Relaxed structures from a DFT study of these cases:
- a regular Si-Si bond with added 2 H near the interface of Si4O5N2 on Si(001)
- a regular Si-Si bond near the interface of Si4O5N2 on Si(001)

They can include metastable forms and reference structures, such as a clean host or a free molecule. Learned potentials proposed many of the starting structures, and made any amorphous part.

A periodic cell (H8N22O54Si154, charge +2), relaxed in r2SCAN:
238
Lattice="11.5491 0 0 0 11.5491 0 -0.5436 -0.5228 28.8671" pbc="T T T"
O 10.91 7.298 0.169
O 3.306 11.325 0.322
O 0.399 11.352 0.298
Si 10.305 11.421 0.497
Si 9.296 3.845 0.575
O 5.157 6.024 0.593
Si 4.946 11.251 0.633
Si 2.194 3.557 0.661
Si 4.574 7.533 0.655
Si 5.198 3.284 0.835
Si 9.465 7.449 1.011
Si 2.272 7.587 1.012
Si 1.848 11.351 1.119
Si 9.558 1.79 1.81
O 5.552 8.071 1.843
Si 5.473 5.238 2.04
Si 1.788 5.527 2.021
Si 9.548 9.585 1.958
Si 5.485 1.456 2.141
Si 1.835 1.825 2.234
Si 9.375 5.517 2.234
Si 5.531 9.662 2.291
Si 1.816 9.422 2.375
Si 7.582 1.722 3.263
Si 11.35 1.861 3.409
Si 7.387 5.608 3.42
Si 11.401 5.562 3.428
Si 7.614 9.656 3.389
Si 3.645 5.562 3.503
Si 11.335 9.458 3.509
Si 3.694 1.725 3.632
Si 3.683 9.567 3.74
Si 7.492 3.651 4.732
Si 7.493 7.614 4.702
Si 7.578 -0.063 4.818
Si 11.35 7.502 4.809
Si 11.358 11.45 4.779
Si 3.694 3.689 4.912
Si 11.374 3.705 4.857
Si 3.692 7.514 4.871
Si 3.636 11.449 5.052
Si 9.401 7.536 6.131
Si 9.473 -0.102 6.19
Si 1.741 3.686 6.233
Si 5.639 3.675 6.211
Si 9.409 3.704 6.158
Si 1.729 7.538 6.183
Si 5.635 7.56 6.181
Si 5.653 11.429 6.22
Si 1.66 -0.11 6.252
Si 5.642 5.63 7.546
Si 9.412 5.633 7.533
Si 1.701 9.479 7.531
Si 5.611 9.485 7.549
Si 9.437 9.482 7.503
Si 1.718 1.786 7.61
Si 5.619 1.772 7.59
Si 9.448 1.798 7.566
Si 1.738 5.632 7.572
Si 3.674 1.761 8.918
Si 7.529 1.767 8.939
Si 3.692 5.639 8.908
Si 7.527 5.636 8.942
Si 11.346 5.637 8.917
Si 3.64 9.502 8.865
Si 7.534 9.495 8.904
Si 11.348 9.49 8.896
Si 11.357 1.787 8.953
Si 3.654 7.602 10.245
Si -0.186 -0.156 10.302
Si 3.65 -0.161 10.277
Si 7.515 -0.153 10.312
Si -0.185 3.705 10.287
Si 3.68 3.687 10.256
Si 7.513 3.691 10.271
Si -0.183 7.592 10.263
Si 7.527 7.587 10.273
Si 9.428 3.65 11.612
Si 1.762 3.666 11.625
Si 5.592 3.699 11.629
Si 1.738 7.57 11.642
Si 9.457 7.611 11.624
Si 5.578 7.676 11.599
Si 1.751 -0.165 11.675
Si 5.557 -0.151 11.653
Si 9.446 -0.147 11.674
Si 9.47 5.617 12.84
Si 5.538 5.718 12.843
Si 1.752 5.597 12.948
Si 1.73 1.763 13.045
Si 5.557 1.766 13.008
Si 9.427 1.768 13.051
Si 1.795 9.469 13.067
Si 5.607 9.535 13.104
Si 9.434 9.501 13.064
Si 7.513 5.788 14.052
Si -0.215 5.432 14.244
Si 3.688 5.714 14.297
Si -0.197 1.698 14.431
Si 7.47 1.724 14.382
Si 3.658 1.807 14.412
Si -0.166 9.44 14.379
Si 3.702 9.485 14.515
Si 7.549 9.646 14.509
Si 7.301 3.862 15.279
Si -0.136 7.377 15.498
Si 7.486 7.579 15.601
Si 3.606 3.816 15.691
Si -0.199 -0.238 15.813
Si 3.725 -0.086 15.815
Si 11.23 3.591 15.837
Si 3.732 7.512 15.877
Si 7.608 -0.01 16.065
Si 9.457 7.049 16.706
Si 9.014 3.861 16.764
Si 5.601 4.451 16.796
Si 1.669 4.432 16.924
Si 1.676 6.93 16.906
Si 1.736 0.18 17.02
Si 5.754 6.799 16.966
H 1.706 1.68 17.077
Si 5.566 -0.048 17.307
N 9.261 5.448 17.433
Si 9.667 -0.045 17.473
O 8.267 2.79 17.82
O 5.348 10.089 18.189
O 1.265 7.834 18.255
H 10.961 7.826 18.341
O 5.966 3.932 18.358
O 10.217 1.114 18.537
N 5.629 1.319 18.456
H 3.24 3.837 18.534
O 6.268 6.942 18.527
N 9.948 7.645 18.456
O 9.509 10.205 18.464
Si 6.859 2.592 18.632
O 2.271 3.733 18.582
Si 9.72 5.936 18.97
Si 1.842 -0.09 19.347
O 11.167 5.411 19.454
O 3.398 8.625 19.505
Si 9.371 8.981 19.496
Si 4.42 9.898 19.529
N 3.549 -0.148 19.632
Si 1.802 8.358 19.709
Si 4.551 1.25 19.837
N 1.035 1.492 19.927
Si 7.117 7.022 19.905
Si 10.845 1.324 20.033
N 7.793 8.63 19.988
O 7.37 2.314 20.132
N 8.506 5.929 20.12
N 1.178 9.966 20.068
Si 1.938 2.959 20.151
N 3.507 2.48 20.619
O 1.364 7.069 20.681
O 7.557 -0.334 20.767
Si 0.443 5.683 20.85
O 10.368 9.034 20.805
O 5.404 9.645 20.783
O 10.615 -0.008 20.905
O 10.147 2.509 20.89
O 1.318 4.258 20.955
H 6.133 6.791 20.958
Si 7.002 9.719 21.061
Si 7.063 1.15 21.246
Si -0.088 10.205 21.223
N 5.382 1.088 21.376
Si 9.011 5.642 21.76
N 10.749 5.858 22.035
H 2.919 0.483 22.116
Si 3.914 1.556 22.137
O 8.606 4.144 22.202
Si 9.258 2.668 22.274
O 8.029 1.612 22.449
O 8.083 6.712 22.524
O 7.321 9.26 22.581
O 0.563 10.398 22.687
Si 7.222 7.817 23.334
O 5.636 7.438 23.364
O 10.191 2.466 23.559
O 3.974 2.033 23.679
Si 10.962 6.163 23.743
H 1.07 4.559 23.861
O 10.825 7.749 24.07
Si 1.017 10.908 24.201
H 7.07 4.366 24.348
N 0.857 5.442 24.312
O 3.23 8.106 24.332
O 2.526 -0.059 24.389
O 9.616 5.542 24.421
O 0.064 0.582 24.627
Si 4.705 7.517 24.696
N 7.841 7.753 24.92
Si 3.592 1.036 24.964
Si 10.488 1.687 24.954
N 0.88 9.496 25.137
N 7.099 4.957 25.166
Si 8.375 6.083 25.329
O 4.925 0.267 25.444
O 4.595 6.03 25.369
Si 10.908 8.763 25.353
O 9.793 9.927 25.415
Si 2.203 8.512 25.546
O 9.207 0.931 25.585
N 5.383 8.621 25.825
O 10.997 2.812 25.977
Si 1.349 5.55 25.978
Si 7.062 8.836 26.045
N 7.278 10.556 26.026
O 3.024 1.956 26.157
Si 5.724 5.146 26.172
O 1.798 7.083 26.192
Si 8.905 11.024 26.24
O 2.477 4.472 26.398
Si 5.945 -0.08 26.679
O 10.873 7.918 26.721
O 2.965 9.384 26.657
N 5.095 3.674 26.799
N 8.873 6.152 26.944
Si 3.402 3.296 27.035
N 0.007 5.262 27.021
Si 4.459 9.103 27.183
O 6.501 1.303 27.314
Si -0.393 3.623 27.365
O 6.293 6.043 27.41
Si 10.459 6.515 27.436
O 7.467 8.381 27.554
O 9.24 11.023 27.826
Si 6.082 2.758 27.938
N 5.109 10.536 27.894
Si 7.626 6.793 27.955
O 0.729 2.829 28.197
O 4.376 7.884 28.22
O 9.892 3.6 28.334
O 7.433 3.462 28.478
H 1.211 7.311 28.523
N 3.191 2.994 28.744

A periodic cell (H8N22O54Si154, charge +2), relaxed in r2SCAN:
238
Lattice="11.5491 0 0 0 11.5491 0 -0.5436 -0.5228 28.8671" pbc="T T T"
O 10.909 7.303 0.177
O 3.304 11.33 0.317
O 0.395 11.356 0.293
Si 10.302 11.427 0.503
Si 9.294 3.852 0.572
O 5.153 6.029 0.584
Si 4.574 7.54 0.648
Si 4.945 11.262 0.625
Si 2.192 3.558 0.652
Si 5.193 3.286 0.828
Si 9.463 7.458 1.018
Si 2.273 7.591 1.009
Si 1.845 11.355 1.114
Si 9.558 1.796 1.811
O 5.558 8.078 1.832
Si 5.469 5.241 2.031
Si 1.789 5.529 2.015
Si 9.548 9.591 1.964
Si 5.484 1.461 2.137
Si 1.833 1.828 2.229
Si 9.374 5.52 2.232
Si 5.534 9.668 2.282
Si 1.815 9.426 2.371
Si 7.582 1.724 3.262
Si 11.35 1.862 3.41
Si 7.383 5.607 3.416
Si 11.402 5.562 3.425
Si 7.612 9.658 3.389
Si 3.644 5.563 3.498
Si 11.337 9.459 3.511
Si 3.692 1.727 3.627
Si 3.685 9.569 3.732
Si 7.492 3.651 4.731
Si 7.493 7.613 4.7
Si 7.578 -0.062 4.818
Si 11.351 7.502 4.809
Si 11.358 11.451 4.782
Si 3.694 3.69 4.909
Si 11.375 3.706 4.857
Si 3.693 7.516 4.865
Si 3.636 11.45 5.045
Si 9.401 7.534 6.131
Si 9.472 -0.105 6.192
Si 1.743 3.685 6.231
Si 5.638 3.674 6.21
Si 9.409 3.702 6.158
Si 1.732 7.536 6.18
Si 5.634 7.558 6.176
Si 5.651 11.43 6.216
Si 1.663 -0.111 6.25
Si 5.643 5.629 7.543
Si 9.412 5.631 7.534
Si 1.705 9.476 7.529
Si 5.61 9.483 7.542
Si 9.437 9.478 7.507
Si 1.721 1.784 7.61
Si 5.619 1.77 7.588
Si 9.448 1.796 7.568
Si 1.742 5.63 7.571
Si 3.677 1.756 8.92
Si 7.528 1.763 8.94
Si 3.695 5.634 8.909
Si 7.525 5.632 8.942
Si 11.349 5.633 8.915
Si 3.644 9.497 8.863
Si 7.526 9.49 8.903
Si 11.353 9.486 8.896
Si 11.36 1.782 8.953
Si 3.657 7.597 10.245
Si -0.179 -0.161 10.303
Si 3.658 -0.169 10.278
Si 7.514 -0.16 10.311
Si -0.18 3.701 10.286
Si 3.683 3.683 10.259
Si 7.51 3.687 10.272
Si -0.177 7.586 10.262
Si 7.517 7.582 10.274
Si 9.43 3.647 11.605
Si 1.766 3.66 11.627
Si 5.592 3.689 11.638
Si 1.745 7.56 11.644
Si 9.455 7.614 11.609
Si 5.571 7.656 11.612
Si 1.761 -0.171 11.675
Si 5.561 -0.161 11.662
Si 9.448 -0.155 11.667
Si 9.462 5.625 12.818
Si 5.517 5.699 12.868
Si 1.746 1.756 13.045
Si 5.559 1.757 13.02
Si 9.431 1.76 13.037
Si 1.757 5.589 12.954
Si 1.804 9.461 13.067
Si 5.611 9.519 13.111
Si 9.444 9.495 13.06
Si 7.514 5.777 14.043
Si -0.231 5.445 14.214
Si 3.67 5.662 14.345
Si -0.192 1.695 14.408
Si 7.483 1.718 14.381
Si 3.664 1.8 14.435
Si -0.156 9.443 14.381
Si 3.705 9.463 14.522
Si 7.562 9.627 14.509
Si 7.312 3.858 15.28
Si -0.1 7.377 15.495
Si 7.501 7.557 15.604
Si -0.185 -0.228 15.809
Si 3.729 -0.106 15.817
Si -0.281 3.608 15.773
Si 3.62 3.772 15.784
Si 3.732 7.491 15.888
Si 7.625 -0.028 16.056
Si 9.061 3.823 16.719
Si 9.495 7.029 16.683
Si 5.626 4.435 16.82
Si 1.691 6.871 16.92
Si 1.746 0.175 17.033
Si 1.667 4.353 17.007
Si 5.763 6.784 16.965
H 1.745 1.678 17.103
Si 5.585 -0.051 17.289
N 9.333 5.411 17.426
Si 9.681 -0.066 17.471
O 8.323 2.754 17.784
O 5.375 10.096 18.194
O 1.266 7.769 18.293
N 5.652 1.334 18.412
O 6.067 3.949 18.364
H 10.996 7.794 18.359
O 10.223 1.08 18.55
O 6.296 6.94 18.523
N 9.982 7.611 18.483
O 9.538 10.167 18.452
Si 6.91 2.578 18.6
O 1.579 3.833 18.632
H 0.241 4.704 18.982
Si 9.688 5.931 18.957
Si 1.845 -0.08 19.363
O -0.348 5.349 19.512
O 3.407 8.641 19.493
Si 9.391 8.966 19.506
Si 4.43 9.919 19.521
N 3.562 -0.128 19.609
Si 1.818 8.363 19.712
Si 4.537 1.306 19.766
Si 7.12 7.025 19.908
Si 10.849 1.29 20.047
N 1.032 1.456 19.972
N 7.81 8.624 20
O 7.424 2.29 20.097
Si 1.882 3.002 20.059
N 8.523 5.917 20.134
N 1.186 9.96 20.077
N 3.476 2.534 20.5
O 1.386 7.077 20.727
O 7.533 -0.329 20.771
O 10.388 9.007 20.815
O 5.404 9.64 20.782
O 10.585 -0.038 20.919
O 10.153 2.494 20.889
Si 0.529 5.695 21.008
H 6.143 6.775 20.96
O 1.337 4.263 21.068
Si 6.999 9.721 21.061
Si 7.044 1.166 21.223
Si -0.083 10.195 21.23
N 5.359 1.167 21.318
Si 9.011 5.642 21.782
H 2.871 0.57 22.053
Si 3.88 1.63 22.061
N 10.747 5.886 22.056
O 8.623 4.141 22.202
Si 9.252 2.653 22.266
O 8.004 1.622 22.439
O 8.081 6.717 22.525
O 7.321 9.263 22.582
O 0.568 10.397 22.69
Si 7.217 7.824 23.337
O 5.634 7.441 23.362
O 3.963 2.065 23.622
O 10.181 2.456 23.556
Si 10.95 6.181 23.776
H 0.985 4.521 23.91
O 10.824 7.762 24.097
Si 1.025 10.924 24.195
N 0.849 5.444 24.311
O 3.228 8.117 24.325
O 2.534 -0.039 24.354
H 7.078 4.356 24.37
O 9.601 5.548 24.423
O 0.068 0.591 24.63
Si 4.702 7.528 24.694
Si 3.599 1.068 24.914
N 7.837 7.763 24.921
Si 10.49 1.693 24.956
N 0.883 9.516 25.14
N 7.093 4.971 25.17
Si 8.365 6.096 25.339
O 4.929 0.3 25.412
O 4.59 6.045 25.373
Si 10.913 8.787 25.375
O 9.791 9.941 25.427
Si 2.204 8.526 25.54
O 9.211 0.944 25.599
N 5.38 8.636 25.819
O 10.999 2.834 25.963
Si 1.347 5.562 25.982
Si 7.059 8.852 26.043
N 7.274 10.572 26.017
O 3.028 1.982 26.113
Si 5.718 5.161 26.176
O 1.79 7.096 26.177
Si 8.898 11.038 26.248
O 2.475 4.488 26.402
Si 5.936 -0.06 26.658
O 10.88 7.94 26.741
O 2.964 9.393 26.653
N 5.093 3.687 26.797
N 8.874 6.173 26.948
Si 3.401 3.302 27.022
N 0.003 5.275 27.02
Si 4.458 9.116 27.178
O 6.498 1.319 27.298
Si -0.397 3.634 27.36
O 6.293 6.061 27.409
Si 10.46 6.531 27.445
O 7.462 8.398 27.553
O 9.226 11.03 27.835
Si 6.079 2.768 27.934
N 5.102 10.556 27.878
Si 7.624 6.812 27.96
O 0.724 2.836 28.189
O 4.376 7.896 28.214
O 9.884 3.605 28.321
O 7.429 3.471 28.478
H 1.212 7.311 28.519
N 3.187 2.987 28.729

A periodic cell (H8N22O54Si154, charge +2), relaxed in r2SCAN:
238
Lattice="11.5491 0 0 0 11.5491 0 -0.5436 -0.5228 28.8671" pbc="T T T"
O 10.909 7.302 0.177
O 3.303 11.327 0.322
O 0.396 11.355 0.297
Si 10.304 11.424 0.507
Si 9.29 3.846 0.568
O 5.151 6.028 0.587
Si 4.944 11.262 0.633
Si 2.188 3.558 0.664
Si 4.571 7.538 0.654
Si 5.185 3.285 0.831
Si 9.466 7.455 1.024
Si 2.272 7.588 1.014
Si 1.845 11.353 1.12
Si 9.559 1.794 1.812
O 5.561 8.077 1.832
Si 5.47 5.24 2.033
Si 1.791 5.527 2.024
Si 9.551 9.589 1.968
Si 5.484 1.462 2.141
Si 1.835 1.826 2.237
Si 9.381 5.514 2.231
Si 5.536 9.666 2.285
Si 1.816 9.424 2.375
Si 7.584 1.722 3.264
Si 11.35 1.861 3.413
Si 7.389 5.603 3.414
Si 11.404 5.559 3.43
Si 7.616 9.655 3.392
Si 3.648 5.562 3.503
Si 11.34 9.457 3.515
Si 3.694 1.726 3.634
Si 3.688 9.567 3.735
Si 7.497 3.65 4.732
Si 7.499 7.609 4.7
Si 7.583 -0.064 4.819
Si 11.355 7.499 4.811
Si 11.363 11.449 4.783
Si 3.699 3.689 4.913
Si 11.379 3.703 4.86
Si 3.698 7.514 4.869
Si 3.641 11.447 5.05
Si 9.407 7.532 6.133
Si 9.477 -0.107 6.192
Si 1.747 3.683 6.235
Si 5.645 3.673 6.212
Si 9.414 3.701 6.16
Si 1.737 7.534 6.183
Si 5.641 7.555 6.177
Si 5.658 11.427 6.218
Si 1.667 -0.112 6.253
Si 5.651 5.627 7.545
Si 9.42 5.629 7.536
Si 1.71 9.475 7.53
Si 5.619 9.481 7.543
Si 9.445 9.476 7.507
Si 1.727 1.782 7.612
Si 5.628 1.768 7.589
Si 9.456 1.794 7.567
Si 1.747 5.629 7.573
Si 3.685 1.754 8.918
Si 7.539 1.76 8.938
Si 3.702 5.633 8.908
Si 7.535 5.631 8.943
Si 11.356 5.633 8.918
Si 3.652 9.495 8.861
Si 7.537 9.488 8.902
Si 11.36 9.484 8.898
Si 11.366 1.781 8.955
Si 3.666 7.597 10.244
Si -0.171 -0.162 10.305
Si 3.669 -0.171 10.274
Si 7.527 -0.162 10.309
Si -0.173 3.7 10.289
Si 3.693 3.68 10.255
Si 7.525 3.683 10.27
Si -0.17 7.586 10.266
Si 7.531 7.582 10.274
Si 1.777 3.658 11.624
Si 5.605 3.685 11.628
Si 9.439 3.652 11.611
Si 1.756 7.559 11.643
Si 9.464 7.613 11.617
Si 5.583 7.655 11.606
Si 1.774 -0.171 11.672
Si 5.573 -0.165 11.655
Si 9.457 -0.157 11.672
Si 9.471 5.626 12.834
Si 5.543 5.693 12.852
Si 1.759 1.754 13.043
Si 5.572 1.753 13.009
Si 9.443 1.762 13.037
Si 1.763 5.586 12.95
Si 1.812 9.463 13.063
Si 5.63 9.518 13.105
Si 9.452 9.495 13.069
Si 7.518 5.788 14.056
Si -0.214 5.453 14.222
Si 3.695 5.647 14.314
Si -0.177 1.697 14.406
Si 7.489 1.726 14.373
Si 3.683 1.802 14.429
Si -0.141 9.435 14.382
Si 3.722 9.458 14.508
Si 7.567 9.617 14.52
Si 7.329 3.861 15.281
Si -0.094 7.379 15.508
Si 7.556 7.553 15.632
Si -0.184 -0.23 15.803
Si 3.744 -0.112 15.808
Si -0.266 3.606 15.773
Si 3.647 3.777 15.773
Si 3.763 7.473 15.847
Si 7.641 -0.015 16.046
Si 9.079 3.833 16.72
Si 5.65 4.454 16.823
Si 9.544 7.078 16.769
Si 1.722 6.85 16.872
Si 1.754 0.175 17.013
Si 1.694 4.341 16.997
Si 5.785 6.807 16.97
H 1.764 1.676 17.103
Si 5.602 -0.014 17.275
N 9.339 5.399 17.417
Si 9.684 -0.058 17.471
O 8.329 2.758 17.785
O 5.399 10.133 18.222
O 1.445 7.755 18.26
N 5.65 1.362 18.415
O 6.077 3.97 18.377
O 10.235 1.097 18.543
N 9.815 7.598 18.453
O 9.511 10.201 18.461
Si 6.925 2.602 18.606
O 1.671 3.816 18.611
O 6.121 7.028 18.602
H 0.097 4.768 18.921
Si 9.598 5.997 18.944
Si 1.841 -0.061 19.34
H 4.022 7.821 19.426
Si 9.408 8.922 19.436
O 11.123 5.357 19.522
N 3.559 -0.099 19.628
O 3.473 8.612 19.602
Si 4.518 10.051 19.573
Si 1.698 8.333 19.712
Si 4.544 1.361 19.772
Si 7.097 7.074 19.924
Si 10.849 1.292 20.043
N 1.036 1.459 19.965
Si 1.883 3.012 20.041
N 7.814 8.654 20.027
O 7.424 2.305 20.107
N 8.44 5.9 20.143
N 1.228 9.948 20.073
N 3.47 2.55 20.521
O 1.347 7.062 20.723
O 7.545 -0.303 20.8
O 10.415 8.99 20.767
O 5.43 9.676 20.832
O 10.607 -0.048 20.902
O 10.15 2.481 20.904
O 1.305 4.26 21.046
Si 0.466 5.669 20.989
H 6.128 6.856 20.997
Si 7.052 9.739 21.101
Si 7.046 1.188 21.238
Si -0.086 10.175 21.216
N 5.358 1.185 21.32
Si 8.964 5.636 21.773
H 2.874 0.564 22.055
Si 3.874 1.633 22.072
N 10.707 5.879 22.051
O 8.606 4.136 22.217
Si 9.25 2.656 22.281
O 7.996 1.634 22.462
O 8.064 6.715 22.549
O 7.341 9.279 22.625
O 0.579 10.374 22.671
O 5.627 7.463 23.369
Si 7.216 7.829 23.359
O 3.954 2.061 23.632
O 10.181 2.463 23.567
Si 10.925 6.176 23.771
H 0.957 4.514 23.907
O 10.804 7.76 24.082
Si 1.021 10.908 24.183
N 0.83 5.441 24.302
O 3.222 8.119 24.326
O 2.528 -0.048 24.352
H 7.075 4.343 24.385
O 9.591 5.542 24.441
O 0.056 0.573 24.603
Si 4.696 7.534 24.703
Si 3.589 1.058 24.922
N 7.826 7.757 24.944
Si 10.493 1.683 24.957
N 0.873 9.504 25.131
N 7.082 4.966 25.179
O 4.923 0.292 25.414
O 4.585 6.048 25.374
Si 8.354 6.089 25.354
Si 10.9 8.778 25.366
O 9.783 9.935 25.427
Si 2.193 8.519 25.541
O 9.214 0.939 25.603
N 5.371 8.639 25.83
O 11.025 2.812 25.965
Si 1.333 5.553 25.974
N 7.269 10.569 26.027
O 3.019 1.97 26.122
Si 7.05 8.85 26.062
Si 5.707 5.16 26.183
O 1.783 7.085 26.171
Si 8.896 11.033 26.253
O 2.461 4.476 26.39
Si 5.93 -0.062 26.663
O 10.871 7.925 26.728
O 2.949 9.389 26.656
N 5.081 3.686 26.799
Si 3.39 3.298 27.025
N -0.007 5.265 27.017
N 8.862 6.166 26.962
Si 4.444 9.119 27.186
O 6.49 1.32 27.297
Si -0.4 3.622 27.36
O 6.283 6.062 27.413
Si 10.452 6.522 27.446
O 7.451 8.396 27.571
O 9.228 11.023 27.838
Si 6.069 2.767 27.938
N 5.092 10.558 27.882
Si 7.615 6.808 27.974
O 0.713 2.834 28.207
O 4.364 7.897 28.219
O 9.864 3.585 28.297
O 7.414 3.472 28.489
H 1.214 7.304 28.522
N 3.179 2.989 28.732

A periodic cell (H8N22O54Si154, charge +2), relaxed in HSE06:
238
Lattice="11.5491 0 0 0 11.5491 0 -0.5436 -0.5228 28.8671" pbc="T T T"
O 10.919 7.286 0.165
O 3.307 11.32 0.339
O 0.398 11.352 0.322
Si 10.307 11.419 0.516
Si 9.304 3.835 0.583
O 5.165 6.03 0.612
Si 4.946 11.247 0.635
Si 2.204 3.562 0.663
Si 4.581 7.535 0.676
Si 5.195 3.292 0.835
Si 9.477 7.444 1.002
Si 2.28 7.583 1.034
Si 1.851 11.35 1.131
Si 9.568 1.786 1.828
O 5.552 8.072 1.867
Si 1.798 5.522 2.035
Si 9.557 9.576 1.965
Si 5.486 1.458 2.139
Si 5.474 5.239 2.051
Si 1.846 1.827 2.239
Si 9.38 5.515 2.234
Si 5.533 9.664 2.301
Si 1.82 9.422 2.388
Si 7.585 1.719 3.266
Si 11.36 1.859 3.419
Si 7.393 5.604 3.425
Si 11.406 5.557 3.43
Si 7.621 9.652 3.392
Si 3.649 5.561 3.513
Si 11.339 9.454 3.519
Si 3.702 1.724 3.637
Si 3.687 9.569 3.749
Si 7.497 3.647 4.734
Si 7.499 7.611 4.703
Si 7.584 -0.066 4.82
Si 11.356 7.495 4.811
Si 11.363 11.448 4.786
Si 3.7 3.687 4.917
Si 11.379 3.704 4.861
Si 3.696 7.513 4.875
Si 3.641 11.45 5.059
Si 9.407 7.529 6.129
Si 9.476 -0.106 6.194
Si 1.747 3.685 6.234
Si 5.645 3.674 6.212
Si 9.413 3.702 6.158
Si 1.734 7.533 6.183
Si 5.64 7.555 6.178
Si 5.661 11.425 6.222
Si 1.665 -0.113 6.255
Si 5.647 5.628 7.545
Si 9.416 5.631 7.534
Si 1.707 9.472 7.529
Si 5.616 9.476 7.545
Si 9.443 9.471 7.5
Si 1.721 1.785 7.609
Si 5.624 1.771 7.586
Si 9.451 1.798 7.564
Si 1.744 5.63 7.573
Si 3.679 1.758 8.912
Si 7.533 1.771 8.934
Si 11.36 1.785 8.949
Si 3.697 5.637 8.907
Si 7.53 5.634 8.941
Si 11.35 5.636 8.915
Si 3.647 9.494 8.86
Si 7.537 9.474 8.897
Si 11.354 9.483 8.892
Si 3.658 7.597 10.246
Si -0.181 -0.161 10.291
Si 3.659 -0.167 10.264
Si 7.522 -0.165 10.277
Si -0.181 3.704 10.281
Si 3.686 3.683 10.251
Si 7.515 3.694 10.271
Si -0.179 7.588 10.263
Si 7.524 7.574 10.285
Si 5.578 -0.166 11.62
Si 9.438 -0.158 11.642
Si 1.767 3.666 11.615
Si 5.593 3.699 11.628
Si 9.434 3.654 11.606
Si 1.742 7.565 11.643
Si 9.463 7.604 11.626
Si 5.57 7.657 11.614
Si 1.759 -0.169 11.658
Si 1.752 5.59 12.949
Si 9.482 5.613 12.851
Si 5.51 5.699 12.873
Si 5.592 1.744 12.97
Si 1.743 1.759 13.024
Si 9.414 1.751 13.01
Si 9.426 9.508 13.047
Si 1.801 9.472 13.057
Si 5.623 9.541 13.088
Si 7.509 5.788 14.038
Si -0.196 5.436 14.256
Si 3.647 5.686 14.346
Si -0.212 1.684 14.369
Si 7.481 1.729 14.373
Si 3.699 1.788 14.357
Si -0.171 9.455 14.351
Si 3.719 9.497 14.489
Si 7.552 9.648 14.508
Si 7.309 3.871 15.272
Si -0.159 7.404 15.478
Si 7.481 7.569 15.584
Si 3.684 3.739 15.698
Si -0.207 -0.22 15.796
Si 3.746 -0.07 15.8
Si 11.194 3.557 15.778
Si 3.76 7.545 15.858
Si 7.616 0.001 16.057
Si 9.446 7.047 16.7
Si 9.02 3.858 16.753
Si 5.63 4.441 16.819
Si 1.679 7.191 16.88
Si 1.742 0.123 17.016
H 1.701 1.736 16.956
Si 1.72 3.454 16.964
Si 5.763 6.795 16.968
Si 5.577 -0.016 17.311
H 1.727 5.746 17.314
N 9.281 5.443 17.423
Si 9.671 -0.028 17.48
O 8.294 2.761 17.787
O 1.239 8.095 18.203
O 5.357 10.125 18.185
H 10.94 7.858 18.312
N 5.639 1.355 18.437
O 6.047 3.954 18.359
N 9.933 7.658 18.43
O 9.5 10.211 18.443
O 10.25 1.107 18.546
O 6.301 6.963 18.511
Si 6.894 2.593 18.621
O 1.988 3.583 18.553
Si 9.726 5.95 18.962
Si 1.852 -0.025 19.406
O 11.166 5.441 19.446
O 3.4 8.682 19.499
Si 9.371 8.994 19.485
Si 4.428 9.947 19.524
N 3.565 -0.097 19.599
Si 1.801 8.442 19.698
Si 4.552 1.317 19.819
Si 7.129 7.04 19.904
N 1.041 1.476 19.98
N 7.798 8.651 19.994
Si 10.857 1.32 20.058
O 7.414 2.298 20.108
Si 1.939 3.006 20.087
N 8.518 5.954 20.116
N 1.198 10.038 20.105
N 3.493 2.501 20.611
O 1.361 7.118 20.601
O 7.559 -0.321 20.798
Si 0.468 5.71 20.82
O 10.396 9.046 20.767
O 5.407 9.679 20.775
O 10.581 -0.006 20.922
O 10.16 2.506 20.906
O 1.355 4.309 20.946
H 6.132 6.808 20.945
Si 7 9.735 21.069
Si 7.065 1.171 21.242
Si -0.094 10.229 21.234
N 5.386 1.14 21.349
Si 9.038 5.667 21.754
N 10.776 5.898 22.021
H 2.947 0.475 22.102
Si 3.908 1.581 22.113
O 8.646 4.165 22.19
Si 9.265 2.679 22.28
O 8.014 1.651 22.45
O 8.086 6.723 22.513
O 7.306 9.258 22.583
O 0.539 10.4 22.704
Si 7.218 7.814 23.33
O 5.635 7.434 23.367
O 10.176 2.454 23.577
O 3.977 2.033 23.663
Si 10.975 6.18 23.733
H 1.153 4.63 23.803
O 10.83 7.758 24.085
Si 1.016 10.911 24.21
H 7.083 4.365 24.35
N 0.86 5.453 24.312
O 3.237 8.093 24.343
O 2.519 -0.043 24.38
O 9.622 5.56 24.398
O 0.058 0.575 24.644
Si 4.713 7.51 24.703
Si 3.598 1.041 24.947
N 7.836 7.752 24.915
Si 10.482 1.677 24.968
N 0.892 9.495 25.144
N 7.116 4.958 25.165
Si 8.386 6.09 25.316
O 4.92 0.257 25.437
O 4.617 6.025 25.373
Si 10.921 8.764 25.369
O 9.798 9.915 25.452
O 9.207 0.916 25.604
Si 2.21 8.502 25.553
N 5.385 8.614 25.835
O 10.987 2.797 25.996
Si 1.354 5.545 25.974
Si 7.064 8.832 26.046
N 7.278 10.552 26.037
O 3.049 1.963 26.146
Si 5.745 5.144 26.174
O 1.806 7.075 26.201
Si 8.905 11.016 26.263
O 2.485 4.47 26.391
Si 5.935 -0.087 26.675
O 10.9 7.913 26.731
O 2.971 9.366 26.668
N 5.109 3.678 26.805
N 8.89 6.16 26.929
Si 3.415 3.3 27.028
N 0.012 5.253 27.015
Si 4.464 9.093 27.193
O 6.479 1.296 27.314
Si -0.393 3.619 27.371
O 6.315 6.032 27.415
Si 10.473 6.511 27.433
O 7.474 8.375 27.55
Si 6.082 2.752 27.941
Si 7.647 6.791 27.943
N 5.105 10.531 27.897
O 9.233 11.021 27.851
O 0.728 2.837 28.213
O 4.385 7.889 28.246
O 9.897 3.605 28.346
O 7.44 3.426 28.493
H 1.221 7.293 28.543
N 3.196 3.002 28.738
